Relaxed structures: Fm-3m LaS(100) on Cmcm CrB(010)

1 cell of LaS(100) on 2 of CrB(010), with [01-1] along [101]; the film is strained by −1.0% and −1.2% in the plane and +0.5% along its normal. The learned potential PET-MAD placed the film on the substrate, for up to three pairs of terminations. DFT then relaxed up to 6 Å on each side of the interface, with the rest of the substrate held and the rest of the film rigid, and the same atoms of each slab alone.

The interface (12 B, 12 Cr, 4 La and 4 S atoms), relaxed in r2SCAN+rVV10:
32
Lattice="2.8986 2.9047 0 -2.8986 2.9047 0 0 0 34.56" pbc="T T F"
Cr -0.726 2.903 6.699
Cr 2.173 2.903 6.699
B 0.725 1.45 7.129
B 0.725 4.355 7.129
B -0.725 1.452 8.214
B -0.725 4.357 8.214
Cr -2.173 2.907 8.861
Cr 0.726 2.907 8.861
Cr -0.724 1.453 10.464
Cr -0.724 4.357 10.464
B -2.174 2.905 11.087
B 0.725 2.905 11.087
B -0.725 2.905 12.103
B 2.174 2.905 12.103
Cr 0.725 1.451 12.736
Cr 0.725 4.358 12.736
Cr -0.726 2.905 14.342
Cr 2.175 2.905 14.342
B 0.725 1.432 14.998
B 0.725 4.378 14.998
B -0.724 1.453 16.023
B -0.725 4.357 16.023
Cr 0.725 2.905 16.486
Cr -2.174 2.905 16.603
La 0.724 2.907 18.779
S -2.174 2.907 19.018
S 0.724 2.908 21.722
La -2.175 2.908 21.901
S -2.177 2.909 24.752
La 0.725 2.909 24.761
La -2.177 2.909 27.569
S 0.722 2.909 27.823

The strained slab of Fm-3m LaS(100) alone (4 La and 4 S atoms), relaxed in r2SCAN+rVV10:
8
Lattice="2.8986 2.9047 0 -2.8986 2.9047 0 0 0 22.4" pbc="T T F"
S -2.176 2.915 6.689
La 0.722 2.915 6.96
La -2.175 2.913 9.75
S 0.724 2.913 9.759
S -2.175 2.911 12.657
La 0.726 2.912 12.666
La -2.176 2.912 15.474
S 0.723 2.912 15.728

The interface (12 B, 12 Cr, 4 La and 4 S atoms), relaxed in r2SCAN+rVV10:
32
Lattice="2.8986 2.9047 0 -2.8986 2.9047 0 0 0 35.84" pbc="T T F"
B -0.722 2.905 6.85
B 2.176 2.904 6.85
Cr 0.727 1.452 7.201
Cr 0.727 4.357 7.201
Cr -0.725 2.903 8.927
Cr 2.174 2.903 8.927
B 0.724 1.451 9.478
B 0.724 4.356 9.478
B -0.725 1.452 10.536
B -0.725 4.357 10.536
Cr -2.174 2.905 11.153
Cr 0.725 2.905 11.153
Cr -0.725 1.45 12.784
Cr -0.725 4.358 12.785
B -2.175 2.904 13.406
B 0.725 2.904 13.406
B -0.725 2.904 14.421
B 2.174 2.904 14.433
Cr 0.725 1.451 15.033
Cr 0.724 4.356 15.033
Cr -0.725 2.903 16.619
Cr 2.174 2.903 16.765
B 0.725 1.45 17.166
B 0.725 4.355 17.166
La -0.724 2.9 19.45
S 2.175 2.9 20.066
S -0.724 2.896 22.797
La 2.175 2.896 22.933
La -0.723 2.895 25.824
S 2.173 2.894 25.815
La 2.173 2.895 28.632
S -0.726 2.895 28.886
